Relaxed structures from a DFT study of these cases, among others:
- the reaction Al(OCH3)2* + F* + CH3OH(g) → Al(OCH3)3* + HF(g) at a top Al atom (originally bonded to 3 F and 3 O) on fluorinated α-Al2O3(0001), with 10.2 F per nm²
- the reaction Al(OCH3)3* → Al vacancy + Al(OCH3)3(g) at a top Al atom (originally bonded to 3 F and 3 O) on fluorinated α-Al2O3(0001), with 10.2 F per nm²
- the reaction Al* + 3 F* → Al vacancy + AlF3(g) at a top Al atom (originally bonded to 3 F and 3 O) on fluorinated α-Al2O3(0001), with 10.2 F per nm²
- the reaction Al* + 3 F* + 3 CH3OH(g) → Al vacancy + Al(OCH3)3(g) + 3 HF(g) at a top Al atom (originally bonded to 3 F and 3 O) on fluorinated α-Al2O3(0001), with 10.2 F per nm²
- gaseous Al(OCH3)3
- the reaction Al(OCH3)2* + F* + Si(CH3)3(OCH3)(g) → Al(OCH3)3* + SiF(CH3)3(g) at a top Al atom (originally bonded to 3 F and 3 O) on fluorinated α-Al2O3(0001), with 10.2 F per nm²
- the reaction Al* + 3 F* + 3 Si(CH3)3(OCH3)(g) → Al vacancy + Al(OCH3)3(g) + 3 SiF(CH3)3(g) at a top Al atom (originally bonded to 3 F and 3 O) on fluorinated α-Al2O3(0001), with 10.2 F per nm²
- a top Al atom (originally bonded to 3 F and 3 O) carrying 2 OCH3 (the surface has 2 F fewer) on fluorinated α-Al2O3(0001), with 10.2 F per nm²

They can include metastable forms and reference structures, such as a clean host or a free molecule. Learned potentials proposed many of the starting structures, and made any amorphous part.

A slab (Al56C3F25H9O73), relaxed in r2SCAN+rVV10 with the first 42 atoms held:
166
Lattice="12.5758 0 0 -6.2879 10.891 0 0 0 30" pbc="T T F"
F 8.126 1.446 6.001
F 3.639 3.002 6.001
F -0.848 4.56 6
F 7.23 6.113 6.001
F 2.74 7.672 6
F -1.755 9.225 6
F 6.331 10.783 6
Al 0.031 0.167 7.603
Al 8.114 1.724 7.604
Al 3.624 3.28 7.603
Al -0.867 4.836 7.604
Al 7.217 6.391 7.604
Al 2.726 7.947 7.604
Al -1.766 9.503 7.603
F 8.436 0.029 8.319
F 3.944 1.584 8.319
F -0.547 3.14 8.318
F 7.538 4.697 8.318
F 3.046 6.253 8.318
F -1.445 7.808 8.318
F 6.639 9.364 8.318
O 11.106 0.622 8.385
O 1.325 1.072 8.357
O 6.614 2.178 8.385
O 9.409 2.628 8.357
O 2.123 3.734 8.385
O 4.918 4.184 8.357
O -2.368 5.29 8.385
O 0.427 5.74 8.357
O 5.716 6.846 8.385
O -4.065 7.295 8.357
O 1.225 8.402 8.385
O 4.02 8.852 8.357
O -3.267 9.957 8.384
O -0.472 10.407 8.357
Al 5.508 1.033 9.221
Al 1.017 2.589 9.221
Al 9.102 4.145 9.221
Al 4.61 5.701 9.221
Al 0.118 7.257 9.221
Al -4.372 8.813 9.221
Al 3.712 10.369 9.221
Al 2.667 0.474 9.544
Al 10.749 2.028 9.539
Al 1.762 5.131 9.547
Al -2.725 6.693 9.538
Al 5.364 8.253 9.535
Al 0.865 9.81 9.541
Al 6.25 3.578 9.55
O 4.302 0.113 10.472
O 6.815 0.521 10.488
O 9.61 0.902 10.465
O -0.206 1.674 10.458
O 2.325 2.087 10.484
O 5.118 2.461 10.493
O 7.873 3.226 10.461
O 10.407 3.642 10.483
O 0.621 4.016 10.479
O 3.387 4.781 10.473
O 5.912 5.202 10.482
O 8.717 5.567 10.468
O -1.099 6.333 10.472
O 1.43 6.748 10.502
O 4.221 7.125 10.471
O 6.986 7.881 10.456
O -3.057 8.302 10.477
O -0.265 8.682 10.478
O 2.495 9.441 10.468
O 5.014 9.859 10.479
O -4.751 10.237 10.454
Al 0.026 0.014 11.3
Al 8.087 1.568 11.292
Al 3.594 3.117 11.336
Al -0.898 4.676 11.314
Al 7.206 6.232 11.289
Al 2.718 7.795 11.289
Al -1.786 9.35 11.293
Al 0.882 2.592 11.826
Al 8.949 4.164 11.821
Al 4.486 5.689 11.788
Al -0.017 7.243 11.818
Al -4.473 8.818 11.804
Al 3.602 10.365 11.799
Al 5.359 1.042 11.865
O 8.383 0.133 12.638
O 11.189 0.492 12.604
O 1.075 0.961 12.624
O 9.19 2.518 12.607
O 2.172 3.62 12.636
O 7.431 4.803 12.643
O 8.302 7.16 12.618
O 1.285 8.292 12.63
O 6.583 9.478 12.566
O -3.168 9.843 12.598
O 3.842 1.666 12.687
O 6.69 2.036 12.659
O -0.647 3.24 12.68
O 4.693 4.083 12.665
O -2.31 5.155 12.655
O 0.2 5.59 12.654
O 3.001 6.351 12.711
O 5.742 6.727 12.653
O -1.502 7.907 12.667
O 3.801 8.697 12.66
O -0.669 10.28 12.707
Al 10.768 2.061 13.47
Al 5.509 8.387 13.493
Al 0.96 9.906 13.527
Al 6.303 3.626 13.64
Al 1.788 5.21 13.567
Al -2.661 6.786 13.619
Al 2.608 0.516 13.663
Al -0.005 0.016 13.944
Al 8.072 1.614 13.907
Al 3.489 3.028 13.947
Al -1.036 4.635 13.94
Al 7.149 6.244 13.876
Al 2.573 7.795 13.889
Al -1.893 9.334 13.878
F 7.009 0.396 14.708
O 9.637 1.115 14.737
O 2.329 1.964 14.749
F 5.062 2.764 14.744
F 8.718 5.707 14.669
O 1.471 6.655 14.729
O 6.774 7.756 14.711
O -2.989 8.221 14.746
O 5.098 9.721 14.667
O -4.787 10.395 14.735
F -2.231 10.824 14.731
O -0.443 1.559 14.842
O 7.671 3.102 14.772
F 0.536 4.138 14.83
O 3.103 4.606 14.771
O 6.053 5.132 14.788
O -1.303 6.178 14.786
F -0.326 8.829 14.832
O 2.281 9.311 14.791
O 10.46 3.509 14.903
Al 4.455 5.553 15.02
F 4.076 7.236 15.016
Al 3.609 10.326 15.297
Al -4.54 8.793 15.425
Al -0.027 7.118 15.496
Al 1.01 2.529 15.789
Al 8.841 3.968 15.764
Al 10.759 1.909 16.126
O 10.432 0.165 16.843
F 1.987 3.277 16.946
F 8.256 5.006 16.937
O -0.368 2.45 17.047
O 9.401 2.712 16.983
F 0.033 7.312 17.124
F -4.652 8.835 17.079
H 5.821 9.924 17.397
H 7.721 1.679 17.633
C 4.952 10.408 17.847
C 8.558 2.252 18.041
H -0.285 4.222 18.139
C -0.353 3.146 18.305
H 4.343 9.668 18.367
H 11.579 0.263 18.563
H 8.177 3.118 18.58
H 9.128 1.613 18.715
H -1.277 2.924 18.841
H 0.509 2.822 18.881
